Relaxed point defects in Ba3InScO5Cu2Te2 (Cmce)

Each is one defect in a periodic cell, named by the atoms that it adds and removes. Nearby atoms may have rearranged, and its site needn't be the most stable one. Unless it was free, the lattice is the bulk crystal's, which may come from another functional.

One O vacancy (Ba24Cu16In8O39Sc8Te16, charge +2), loosely relaxed in r2SCAN:
111
Lattice="12.0574 0 0 0 0 12.0579 3.0144 -14.5724 0" pbc="T T T"
O 4.511 -9.565 0.047
O 13.623 -9.526 0.041
Cu 10.502 -0.005 0.003
Cu 4.501 -0.002 0.067
O 7.55 -9.618 0.199
Sc 9.244 -9.258 1.357
Te 3.037 -13.083 1.508
Te 9.071 -12.985 1.505
Ba 5.981 -11.378 1.46
Ba 12.123 -11.26 1.524
Sc 3.044 -9.258 1.533
Ba 5.983 -7.16 1.469
Ba 12.154 -7.163 1.485
In 9.031 -5.26 1.473
In 3.021 -5.209 1.474
Ba 6.022 -3.291 1.511
Ba 12.029 -3.304 1.492
Te 2.969 -1.55 1.512
Te 9.009 -1.552 1.489
O 8.961 -7.36 1.625
O 3.041 -7.315 1.554
Cu 7.536 -14.561 2.956
O 4.669 -9.623 3.014
O 10.434 -9.623 3.011
O 13.581 -9.559 3.015
O 1.499 -5.049 3.006
O 4.519 -5.017 3.022
O 7.527 -4.99 3.011
O 10.537 -5.002 3.008
Cu 7.539 -0.01 3.02
Cu 10.569 -0.044 2.966
Cu 1.54 -0.009 3.12
O 6.147 -7.365 4.398
Te 12.118 -13.085 4.525
Te 6.073 -12.983 4.531
Ba 2.992 -11.255 4.509
Sc 12.054 -9.256 4.49
O 12.041 -7.313 4.462
Ba 2.92 -7.168 4.536
In 12.039 -5.204 4.547
Ba 3.017 -3.315 4.528
Ba 9.011 -3.283 4.512
Te 12.035 -1.58 4.524
Te 5.984 -1.528 4.516
Ba 9.146 -11.388 4.569
Ba 9.097 -7.16 4.558
In 6.029 -5.267 4.552
Sc 5.858 -9.259 4.672
O 7.548 -9.643 5.829
Cu 4.48 -14.559 5.973
O 10.59 -9.556 5.982
O 13.536 -9.518 5.981
O 1.525 -5.05 6.049
O 10.496 -5.047 6.044
Cu 7.501 -0.002 6.001
Cu 7.544 -14.569 6.089
O 4.513 -9.5 6.06
O 4.489 -5.084 6.058
O 7.546 -5.002 6.057
Cu 10.609 -0.027 6.111
Te 3.049 -12.998 7.541
Ba 12.073 -11.252 7.518
In 2.985 -9.321 7.538
In 9.038 -9.341 7.461
O 8.984 -7.253 7.515
Ba 12.043 -7.298 7.537
Sc 9.017 -5.297 7.54
Ba 6.004 -3.319 7.54
Ba 12.028 -3.338 7.544
Te 2.964 -1.53 7.529
Te 9.005 -1.542 7.532
Te 9.076 -13.025 7.565
Ba 6.037 -11.26 7.574
O 2.968 -7.24 7.598
Sc 2.991 -5.3 7.574
Ba 5.985 -7.218 7.655
Cu 13.538 -14.559 8.993
O 7.548 -9.553 9.047
O 13.578 -9.604 9.045
O 10.561 -9.517 9.021
O 4.523 -5.051 9.045
O 10.521 -5.069 9.041
O 1.497 -4.976 9.039
O 7.52 -5.049 9.038
Cu 4.501 -0.017 8.989
O 4.537 -9.524 9.057
Cu 1.477 -0.004 9.096
Cu 7.552 -0.007 9.102
Ba 9.088 -7.219 10.431
Te 6.074 -13.024 10.534
Te 12.091 -12.977 10.545
Ba 9.068 -11.256 10.519
In 12.11 -9.321 10.548
Ba 3.026 -7.297 10.549
O 12.106 -7.24 10.498
Sc 6.029 -5.296 10.54
Sc 12.064 -5.299 10.509
Ba 3.006 -3.324 10.535
Ba 9.021 -3.33 10.54
Te 12.014 -1.54 10.546
Ba 3.043 -11.257 10.561
In 6.055 -9.338 10.623
O 6.066 -7.252 10.559
Te 5.997 -1.522 10.557
Cu 10.59 -14.548 12.005
O 10.587 -9.511 12.03
O 10.567 -5.076 12.02
O 1.472 -5.038 12.036
O 4.552 -5.037 12.031
O 7.501 -5.021 12.03
Cu 1.541 0.001 11.981

One O vacancy (Ba24Cu16In8O39Sc8Te16, charge +1, atomic moments summing to 0.4 μB), loosely relaxed in r2SCAN:
111
Lattice="12.0574 0 0 0 0 12.0579 3.0144 -14.5724 0" pbc="T T T"
O 4.507 -9.547 0.044
O 10.561 -9.516 0
O 13.615 -9.536 0.04
Cu 10.503 -0.004 0.018
O 7.563 -9.59 0.107
Cu 4.487 -0.006 0.058
Sc 9.176 -9.264 1.421
Te 3.052 -13.063 1.504
Te 9.082 -13.019 1.494
Ba 6.034 -11.291 1.512
Ba 12.109 -11.252 1.526
Sc 3.037 -9.258 1.539
O 3.016 -7.314 1.549
Ba 6.007 -7.208 1.492
Ba 12.128 -7.193 1.498
In 9.032 -5.253 1.473
In 3.018 -5.216 1.472
Ba 6.021 -3.304 1.506
Ba 12.036 -3.315 1.492
Te 2.974 -1.563 1.512
Te 9.02 -1.568 1.499
O 8.973 -7.348 1.604
Cu 7.545 -14.563 2.957
O 4.592 -9.582 3.021
O 10.508 -9.587 3.005
O 13.581 -9.562 3.015
O 1.5 -5.036 3.009
O 4.517 -5.019 3.023
O 7.528 -4.986 3.012
O 10.54 -5.009 3.009
Cu 7.55 -0.012 3.023
Cu 10.573 -0.015 2.968
Cu 1.536 -0.01 3.1
O 6.131 -7.347 4.421
Te 12.099 -13.065 4.522
Te 6.069 -13.02 4.536
Ba 9.089 -11.301 4.522
Ba 3.007 -11.249 4.504
Sc 12.06 -9.256 4.485
O 12.067 -7.311 4.469
Ba 2.946 -7.195 4.526
Ba 9.074 -7.208 4.537
Ba 3.013 -3.322 4.531
Ba 9.016 -3.3 4.52
Te 12.032 -1.585 4.517
Te 5.997 -1.544 4.514
Sc 5.921 -9.262 4.609
In 6.029 -5.255 4.554
In 12.042 -5.211 4.552
O 7.534 -9.606 5.915
Cu 4.479 -14.566 5.971
Cu 10.511 -14.568 5.999
O 4.536 -9.507 6.033
O 10.592 -9.538 5.986
O 13.542 -9.53 5.983
O 4.488 -5.079 6.06
O 1.527 -5.042 6.055
O 7.549 -5.006 6.062
O 10.503 -5.043 6.054
Cu 4.55 -0.006 6.088
Cu 10.598 -0.019 6.08
Te 3.044 -13.007 7.538
Te 9.073 -13.007 7.549
Ba 12.072 -11.251 7.516
In 2.998 -9.33 7.522
In 9.041 -9.339 7.476
O 8.996 -7.251 7.539
Ba 12.047 -7.31 7.536
Sc 9.023 -5.302 7.548
Ba 6.006 -3.328 7.544
Ba 12.032 -3.338 7.548
Te 2.97 -1.533 7.53
Te 9.005 -1.536 7.532
Ba 6.039 -11.256 7.554
O 2.967 -7.248 7.599
Ba 5.999 -7.247 7.628
Sc 2.994 -5.307 7.574
Cu 7.512 -14.567 8.987
Cu 13.537 -14.559 8.996
O 7.547 -9.553 9.045
O 13.577 -9.603 9.045
O 10.561 -9.525 9.028
O 10.528 -5.057 9.045
O 1.496 -4.981 9.04
O 4.519 -5.044 9.043
O 7.522 -5.037 9.04
O 4.534 -9.534 9.05
Cu 1.487 0 9.096
Cu 7.524 -0.002 9.09
Te 6.068 -13.012 10.544
Te 12.086 -12.992 10.544
Ba 9.065 -11.252 10.535
Ba 3.024 -7.31 10.55
O 6.055 -7.25 10.539
Ba 9.074 -7.248 10.461
O 12.108 -7.249 10.496
Sc 6.026 -5.3 10.536
Sc 12.062 -5.308 10.511
Ba 3.002 -3.329 10.535
Ba 9.023 -3.336 10.538
Te 12.018 -1.536 10.549
Ba 3.038 -11.256 10.566
In 6.049 -9.337 10.607
In 12.094 -9.332 10.564
Te 5.989 -1.529 10.552
Cu 4.561 -14.571 11.991
Cu 10.593 -14.567 12.01
O 10.568 -5.074 12.02
O 1.47 -5.035 12.032
O 4.547 -5.032 12.026
O 7.501 -5.023 12.027

One Te vacancy (Ba24Cu16In8O40Sc8Te15, charge +2), relaxed in r2SCAN:
111
Lattice="12.0574 0 0 0 0 12.0579 3.0144 -14.5724 0" pbc="T T T"
O 4.501 -9.551 0.032
O 7.566 -9.542 0.029
O 10.532 -9.531 0.033
O 13.601 -9.534 0.03
Cu 1.444 -0.009 0.003
Cu 4.584 -0.033 0.051
Te 3.019 -13.021 1.509
Te 9.083 -13.037 1.51
Ba 6.043 -11.222 1.52
Ba 12.071 -11.214 1.52
Sc 3.023 -9.261 1.535
Sc 9.048 -9.255 1.534
O 3.025 -7.324 1.523
Ba 6.034 -7.273 1.516
O 9.036 -7.322 1.52
Ba 12.047 -7.274 1.515
In 3.007 -5.245 1.471
In 9.034 -5.244 1.469
Ba 6.018 -3.359 1.496
Ba 12.039 -3.357 1.495
Te 2.993 -1.553 1.499
Te 9.017 -1.496 1.5
O 4.529 -9.554 3.016
O 7.541 -9.544 3.018
O 10.561 -9.53 3.014
O 13.579 -9.539 3.019
O 1.504 -5.021 3.017
O 4.504 -5.021 3.023
O 7.521 -5.04 3.014
O 10.544 -5.04 3.017
Cu 1.447 -0.023 3
Cu 4.581 -0.023 2.964
Cu 10.596 -0.004 3.042
Cu 7.484 -0.01 3.126
Te 6.054 -13.078 4.513
Te 12.086 -13.006 4.502
Ba 3.021 -11.2 4.501
Ba 9.063 -11.18 4.499
Sc 6.032 -9.265 4.499
Sc 12.069 -9.26 4.497
Ba 3.011 -7.286 4.492
O 6.001 -7.325 4.536
Ba 9.044 -7.25 4.503
O 12.091 -7.321 4.54
Ba 3 -3.363 4.502
Ba 9.033 -3.358 4.526
Te 6.006 -1.695 4.519
Te 12.044 -1.66 4.53
In 6.012 -5.246 4.564
In 12.057 -5.244 4.562
Cu 4.121 -14.282 5.604
Cu 7.983 -14.284 5.609
Cu 7.57 -0.018 5.893
O 4.561 -9.58 5.999
O 7.509 -9.561 5.998
O 13.546 -9.575 5.995
O 10.589 -9.547 6.001
Cu 10.511 -0.028 5.982
O 1.541 -4.96 6.078
O 4.466 -4.965 6.074
O 7.549 -5.032 6.066
O 10.516 -5.033 6.063
Te 3.025 -13.075 7.535
Te 9.083 -13.071 7.529
Ba 6.041 -11.281 7.525
Ba 12.069 -11.257 7.525
In 3.024 -9.365 7.5
In 9.045 -9.346 7.5
Ba 6.046 -7.369 7.544
Ba 12.037 -7.358 7.542
Ba 6.045 -3.383 7.547
Ba 12.01 -3.38 7.548
Te 9.011 -1.525 7.536
O 3.016 -7.282 7.55
O 9.034 -7.263 7.554
Sc 3.007 -5.362 7.562
Sc 9.032 -5.326 7.561
O 4.533 -9.595 9.036
O 7.534 -9.572 9.037
O 10.56 -9.561 9.035
O 13.572 -9.579 9.042
O 1.512 -4.964 9.024
O 4.493 -4.961 9.028
O 7.52 -5.025 9.033
O 10.542 -5.029 9.035
Cu 10.512 -0.005 9.09
Cu 7.582 -0.025 9.178
Cu 4.118 -14.283 9.466
Cu 7.983 -14.267 9.455
O 5.995 -7.254 10.5
Ba 9.043 -7.306 10.549
O 12.078 -7.252 10.498
Sc 6.016 -5.317 10.515
Sc 12.052 -5.316 10.514
Ba 9.033 -3.367 10.533
Te 6.007 -1.676 10.547
Te 12.041 -1.659 10.536
Te 6.05 -13.067 10.561
Te 12.081 -12.992 10.577
Ba 3.016 -11.211 10.571
Ba 9.061 -11.195 10.569
In 6.03 -9.336 10.579
In 12.064 -9.334 10.581
Ba 3.01 -7.338 10.561
Ba 2.999 -3.378 10.558
Cu 7.486 -0.001 11.948
O 1.478 -5.035 12.016
O 4.531 -5.028 12.013
O 7.495 -5.047 12.015
O 10.57 -5.049 12.012
Cu 10.6 -0.01 12.023

One Te vacancy (Ba24Cu16In8O40Sc8Te15, charge -2), loosely relaxed in r2SCAN:
111
Lattice="12.0574 0 0 0 0 12.0579 3.0144 -14.5724 0" pbc="T T T"
O 7.586 -9.577 0.03
O 10.525 -9.57 0.035
O 4.509 -9.473 0.045
O 13.598 -9.464 0.037
Cu 1.577 -0.099 0.021
Cu 10.509 -0.003 0.052
Cu 3.925 -0.007 0.595
Te 3.053 -13.077 1.539
Te 9.072 -13.11 1.487
Ba 6.041 -11.196 1.536
Ba 12.072 -11.197 1.533
Sc 9.053 -9.253 1.539
Sc 3.021 -9.141 1.546
O 9.044 -7.314 1.515
O 3.014 -7.206 1.527
Ba 5.954 -7.156 1.526
Ba 12.131 -7.162 1.522
In 9.035 -5.212 1.462
In 3.007 -4.931 1.471
Ba 5.912 -3.367 1.497
Ba 12.13 -3.371 1.49
Te 8.996 -1.586 1.488
Cu 5.176 -14.533 2.341
O 7.559 -9.572 3.032
O 10.547 -9.564 3.03
O 4.537 -9.474 3.024
O 13.572 -9.479 3.022
O 7.547 -4.981 3.002
O 10.528 -4.995 3.001
Cu 4.49 -0.106 2.957
Cu 10.495 -0.009 2.963
O 1.394 -5.218 3.119
O 4.623 -5.208 3.133
Cu 7.579 -0.009 3.072
Ba 2.998 -3.375 4.436
Te 12.113 -1.532 4.398
Te 6.005 -13.126 4.523
Te 12.106 -13.018 4.532
Ba 9.04 -11.293 4.492
Ba 3.038 -11.189 4.505
Sc 6.059 -9.262 4.521
Sc 12.046 -9.267 4.516
Ba 9.049 -7.27 4.491
Ba 3.01 -7.158 4.453
Ba 9.05 -3.291 4.513
Te 5.965 -1.577 4.475
O 11.93 -7.346 4.647
In 6.078 -5.247 4.613
In 12.003 -5.246 4.603
O 6.181 -7.342 4.653
Cu 10.482 -14.562 5.897
O 4.575 -9.567 6.016
O 7.527 -9.633 6.003
O 10.576 -9.625 6.002
O 13.535 -9.575 6.009
Cu 10.694 -0.003 5.985
O 1.525 -5.001 6.087
O 4.486 -4.992 6.094
O 7.579 -4.952 6.076
O 10.49 -4.983 6.065
Cu 1.377 -0.001 6.065
Cu 4.567 -0.013 6.081
Te 9.088 -13.029 7.543
Ba 6.044 -11.301 7.53
Ba 12.069 -11.277 7.533
In 9.05 -9.37 7.504
In 3.021 -9.33 7.508
Ba 6.006 -7.335 7.549
O 9.031 -7.272 7.546
Ba 12.076 -7.326 7.538
Ba 12.047 -3.316 7.53
Te 2.972 -1.566 7.514
Te 9.027 -1.432 7.52
Te 3.028 -12.982 7.587
O 3.003 -7.249 7.553
Sc 3.004 -5.294 7.567
Sc 9.033 -5.31 7.56
Ba 6.01 -3.309 7.573
Cu 7.496 -14.569 8.96
O 4.546 -9.577 9.032
O 7.554 -9.633 9.038
O 10.549 -9.635 9.038
O 13.563 -9.581 9.042
O 1.482 -4.996 9.028
O 4.513 -5.005 9.04
O 7.549 -4.963 9.002
O 10.507 -4.949 9.003
Cu 13.608 -14.561 9.082
Cu 1.55 0 9.084
Cu 7.49 -0.005 9.196
O 6.166 -7.284 10.404
O 11.908 -7.277 10.392
Sc 6.059 -5.337 10.483
Sc 12.003 -5.33 10.476
Ba 9.003 -3.315 10.518
Te 6.073 -13.04 10.577
Te 12.106 -12.971 10.563
Ba 9.054 -11.288 10.578
Ba 3.048 -11.202 10.59
In 6.05 -9.349 10.58
In 12.052 -9.339 10.578
Ba 9.035 -7.336 10.556
Ba 3.013 -7.201 10.631
Ba 2.99 -3.385 10.616
Te 5.872 -1.5 10.638
Te 12.071 -1.537 10.59
O 1.364 -5.233 11.917
O 4.64 -5.24 11.917
Cu 7.581 -0.004 11.936
O 7.507 -5.01 12.008
O 10.545 -5.003 11.996

One Te vacancy (Ba24Cu16In8O40Sc8Te15, charge -1, atomic moments summing to 0.6 μB), relaxed in r2SCAN:
111
Lattice="12.0574 0 0 0 0 12.0579 3.0144 -14.5724 0" pbc="T T T"
O 7.584 -9.559 0.036
O 10.531 -9.56 0.042
O 4.511 -9.516 0.047
O 13.603 -9.512 0.043
Cu 10.505 -0.003 0.056
Cu 3.946 -0.093 0.575
Te 3.06 -13.104 1.533
Te 9.069 -13.124 1.49
Ba 6.044 -11.222 1.534
Ba 12.081 -11.228 1.531
Sc 3.023 -9.21 1.545
Sc 9.057 -9.248 1.541
O 3.016 -7.268 1.53
O 9.047 -7.304 1.52
Ba 6.005 -7.209 1.522
Ba 12.082 -7.211 1.521
In 9.033 -5.201 1.468
In 3.003 -5.136 1.473
Ba 5.934 -3.333 1.493
Ba 12.118 -3.326 1.488
Te 8.995 -1.592 1.491
Cu 2.175 -0.011 2.33
O 7.553 -9.557 3.023
O 10.557 -9.556 3.021
O 4.536 -9.517 3.024
O 13.578 -9.525 3.022
O 7.533 -4.985 3.007
O 10.541 -4.992 3.003
Cu 4.497 -0.107 2.951
Cu 10.495 -0.012 2.97
O 1.449 -5.117 3.061
O 4.563 -5.116 3.072
Cu 7.58 -0.011 3.085
Te 12.105 -1.544 4.42
Te 6.004 -13.147 4.514
Te 12.099 -13.023 4.54
Ba 9.044 -11.266 4.5
Ba 3.04 -11.223 4.501
Sc 6.05 -9.257 4.51
Sc 12.058 -9.264 4.505
Ba 9.05 -7.26 4.508
Ba 3.011 -7.21 4.5
Ba 2.996 -3.336 4.454
Ba 9.05 -3.298 4.527
Te 5.978 -1.589 4.49
O 6.104 -7.323 4.579
O 12.005 -7.327 4.567
In 6.048 -5.226 4.587
In 12.025 -5.228 4.577
Cu 10.465 -14.562 5.904
O 4.568 -9.555 6.007
O 7.522 -9.589 5.999
O 10.584 -9.574 6.002
O 13.546 -9.556 6.003
Cu 10.693 -0.003 5.997
O 1.526 -5.004 6.073
O 4.479 -4.997 6.078
O 7.565 -4.981 6.075
O 10.498 -5.02 6.068
Cu 1.38 -0.008 6.066
Cu 4.572 -0.009 6.086
Te 9.086 -13.017 7.54
Ba 6.052 -11.276 7.526
Ba 12.071 -11.251 7.533
In 9.05 -9.358 7.505
In 3.025 -9.328 7.51
Ba 12.066 -7.317 7.544
Ba 12.027 -3.315 7.531
Te 2.97 -1.57 7.514
Te 9.004 -1.449 7.521
Te 3.036 -12.968 7.568
Ba 6.018 -7.326 7.552
O 9.026 -7.262 7.558
O 3.007 -7.239 7.556
Sc 3.002 -5.285 7.57
Sc 9.026 -5.309 7.565
Ba 6.01 -3.314 7.575
Cu 7.499 -14.564 8.93
Cu 13.603 -14.56 9.008
O 4.541 -9.562 9.042
O 7.552 -9.596 9.047
O 10.555 -9.589 9.046
O 1.482 -4.999 9.039
O 7.531 -4.99 9.028
O 10.516 -4.983 9.025
Cu 4.557 -14.569 9.075
O 13.574 -9.56 9.051
O 4.504 -5.007 9.053
Cu 7.486 -0.002 9.189
O 6.092 -7.264 10.478
O 11.981 -7.26 10.473
Sc 6.035 -5.316 10.508
Sc 12.017 -5.312 10.5
Ba 9.003 -3.309 10.523
Te 6.075 -13.053 10.578
Te 12.115 -12.987 10.551
Ba 9.06 -11.274 10.575
Ba 3.044 -11.233 10.593
In 6.045 -9.346 10.587
In 12.063 -9.34 10.59
Ba 3.011 -7.266 10.577
Ba 9.04 -7.322 10.551
Ba 2.985 -3.352 10.598
Te 5.878 -1.487 10.632
Te 12.047 -1.526 10.573
Cu 7.588 -0.003 11.937
O 1.415 -5.13 11.974
O 4.58 -5.135 11.977
O 7.495 -5.003 12.021
O 10.559 -4.988 12.014
Cu 1.578 -0.101 12.045

One Ba vacancy (Ba23Cu16In8O40Sc8Te16, charge -2), relaxed in r2SCAN:
111
Lattice="12.0574 0 0 0 0 12.0579 3.0144 -14.5724 0" pbc="T T T"
O 4.512 -9.565 0.034
O 13.605 -9.569 0.031
O 7.582 -9.543 0.028
O 10.531 -9.549 0.032
Cu 1.647 -0.031 0.046
Cu 13.521 -14.569 0.051
Cu 4.399 -0.076 0.136
O 3.019 -7.3 1.401
Te 3.058 -13.053 1.518
Te 9.074 -13.07 1.509
Ba 6.052 -11.22 1.526
Ba 12.076 -11.224 1.535
Sc 3.027 -9.227 1.526
Sc 9.055 -9.246 1.539
O 9.05 -7.302 1.528
Ba 6.01 -7.219 1.539
Ba 12.08 -7.225 1.533
In 3.008 -5.18 1.503
In 9.035 -5.204 1.474
Ba 5.996 -3.337 1.512
Ba 12.057 -3.343 1.503
Te 9.01 -1.528 1.536
Te 2.976 -1.67 1.605
O 1.406 -5.254 2.914
O 4.609 -5.254 2.919
O 7.558 -9.568 3.011
O 10.561 -9.569 3.007
O 4.548 -9.517 3.002
O 13.566 -9.518 3.003
O 7.543 -4.974 3.022
O 10.524 -4.97 3.025
Cu 4.479 -0.003 2.964
Cu 10.696 -0.078 3.068
Cu 1.543 -0.019 3.069
Cu 7.422 -0.083 3.164
Te 12.107 -13.095 4.519
Te 6.056 -13.024 4.536
Ba 3.03 -11.168 4.509
Ba 9.068 -11.231 4.506
Sc 6.051 -9.233 4.494
Sc 12.058 -9.224 4.49
O 6.154 -7.304 4.512
O 11.944 -7.299 4.505
Ba 9.046 -7.173 4.508
Ba 3.008 -7.003 4.494
Ba 9.022 -3.28 4.534
Te 5.858 -1.662 4.517
Te 12.162 -1.687 4.513
In 5.983 -5.186 4.555
In 12.09 -5.18 4.552
Cu 7.395 -0.038 5.876
Cu 4.476 -14.569 5.977
O 7.524 -9.577 5.998
O 10.59 -9.565 5.996
O 4.574 -9.519 6.01
O 13.535 -9.52 6.002
Cu 10.707 -0.084 5.973
O 1.45 -5.258 6.147
O 4.559 -5.263 6.144
O 7.564 -4.98 6.06
O 10.5 -4.985 6.056
Cu 4.561 -0.003 6.084
Te 2.979 -1.622 7.417
Te 3.042 -13.021 7.534
Ba 6.047 -11.238 7.532
Ba 12.077 -11.245 7.511
In 3.024 -9.311 7.505
In 9.054 -9.321 7.497
Ba 6 -7.266 7.511
Ba 12.086 -7.27 7.51
O 9.037 -7.234 7.541
Sc 3.004 -5.293 7.527
Ba 12.061 -3.351 7.539
Ba 5.989 -3.348 7.527
Te 9.01 -1.502 7.492
Te 9.086 -13.032 7.552
Sc 9.032 -5.283 7.555
O 3.009 -7.245 7.694
Cu 4.382 -0.016 8.901
Cu 13.518 -14.554 8.998
O 4.541 -9.585 9.043
O 10.554 -9.563 9.044
O 13.573 -9.594 9.043
O 7.528 -4.998 9.044
O 10.534 -5.006 9.047
Cu 1.596 -0.071 8.999
O 7.559 -9.555 9.054
O 1.493 -4.98 9.062
O 4.511 -4.977 9.065
Cu 7.586 -0.001 9.111
Ba 9.044 -7.282 10.538
O 6.018 -7.237 10.534
O 12.065 -7.244 10.53
Sc 6.01 -5.286 10.519
Sc 12.058 -5.293 10.518
Ba 2.991 -3.302 10.526
Ba 9.028 -3.313 10.529
Te 5.976 -1.495 10.54
Te 6.062 -13.029 10.554
Te 12.097 -12.965 10.559
Ba 3.044 -11.247 10.558
Ba 9.054 -11.242 10.567
In 6.039 -9.323 10.584
In 12.072 -9.333 10.582
Ba 3.014 -7.235 10.553
Te 12.039 -1.482 10.554
Cu 10.596 -14.566 11.988
O 1.473 -4.989 12.007
O 4.534 -4.981 12.005
O 7.503 -5.01 12.018
O 10.563 -5.014 12.012

One Cu vacancy (Ba24Cu15In8O40Sc8Te16, charge -1), relaxed in r2SCAN:
111
Lattice="12.0574 0 0 0 0 12.0579 3.0144 -14.5724 0" pbc="T T T"
O 4.509 -9.538 0.046
O 7.579 -9.536 0.044
O 10.537 -9.547 0.045
O 13.606 -9.537 0.039
Cu 4.494 -0.005 0.065
Cu 10.569 -0.004 0.065
Te 3.085 -13.054 1.511
Te 9.102 -13.046 1.522
Ba 6.053 -11.249 1.535
Ba 12.106 -11.247 1.541
Sc 3.026 -9.26 1.54
Sc 9.061 -9.262 1.541
O 3.018 -7.311 1.517
Ba 6.024 -7.266 1.513
O 9.054 -7.318 1.53
Ba 12.068 -7.246 1.512
In 3.008 -5.212 1.465
In 9.034 -5.227 1.464
Ba 5.999 -3.317 1.48
Ba 12.042 -3.299 1.47
Te 2.952 -1.578 1.462
Te 9 -1.581 1.482
Cu 13.536 -14.558 2.915
Cu 4.467 -0.017 2.885
O 10.569 -9.55 3.019
O 4.54 -9.536 3.019
O 7.559 -9.548 3.026
O 13.581 -9.523 3.028
O 1.49 -5.03 3.005
O 4.517 -5.046 3.017
O 7.523 -5.022 3.005
O 10.54 -5.013 3.01
Cu 1.555 -0.014 3.053
Cu 7.586 -0.017 3.068
Te 6.081 -13.048 4.544
Ba 3.035 -11.252 4.5
Ba 9.072 -11.241 4.515
Sc 6.044 -9.266 4.501
Sc 12.07 -9.254 4.497
Ba 3.022 -7.257 4.506
O 6.053 -7.323 4.519
Ba 9.048 -7.256 4.51
O 12.053 -7.31 4.513
Ba 2.994 -3.314 4.511
Ba 9.026 -3.322 4.521
Te 5.981 -1.567 4.484
Te 12.017 -1.557 4.497
Te 12.096 -13.045 4.55
In 6.024 -5.234 4.556
In 12.047 -5.218 4.557
Cu 4.467 -14.566 5.977
Cu 10.45 -14.568 5.961
O 7.523 -9.562 5.997
O 4.567 -9.545 6.002
O 10.594 -9.545 5.999
O 13.549 -9.547 5.992
O 1.525 -5.025 6.062
O 4.481 -5.032 6.056
O 7.554 -5.018 6.061
O 10.507 -5.021 6.058
Cu 4.586 -0.005 6.091
Cu 10.605 -0.007 6.085
Ba 6.053 -11.266 7.549
Ba 12.079 -11.244 7.535
In 3.024 -9.346 7.501
In 9.056 -9.347 7.501
Ba 6.026 -7.332 7.549
O 9.038 -7.257 7.534
Ba 12.061 -7.305 7.547
Ba 6.001 -3.339 7.538
Te 2.982 -1.537 7.505
Te 8.985 -1.531 7.496
Te 3.051 -13.003 7.553
Te 9.087 -13.002 7.566
O 3.008 -7.255 7.55
Sc 3.004 -5.31 7.559
Sc 9.033 -5.316 7.557
Ba 12.03 -3.318 7.551
Cu 7.453 -14.502 9.006
O 4.532 -9.554 9.043
O 10.56 -9.551 9.046
O 13.577 -9.551 9.05
O 7.554 -9.532 9.046
O 1.492 -5.026 9.033
O 4.509 -5.03 9.04
O 7.521 -5.031 9.03
O 10.533 -5.041 9.034
Cu 10.505 -0.006 8.989
Cu 4.565 -14.569 9.094
Cu 10.596 -14.569 9.103
Ba 3.016 -7.323 10.547
O 6.023 -7.267 10.532
Ba 9.039 -7.319 10.542
O 12.053 -7.253 10.533
Sc 6.021 -5.322 10.516
Sc 12.046 -5.306 10.514
Ba 2.979 -3.317 10.519
Ba 9.035 -3.325 10.513
Te 5.988 -1.516 10.526
Te 12.033 -1.496 10.533
Te 6.027 -13.012 10.611
Te 12.102 -12.991 10.568
Ba 3.034 -11.268 10.586
Ba 9.048 -11.259 10.574
In 6.041 -9.366 10.591
In 12.067 -9.344 10.592
Cu 10.586 -14.568 11.995
O 1.467 -5.033 12.015
O 4.539 -5.032 12.007
O 7.498 -5.038 12.015
O 10.566 -5.028 12.013
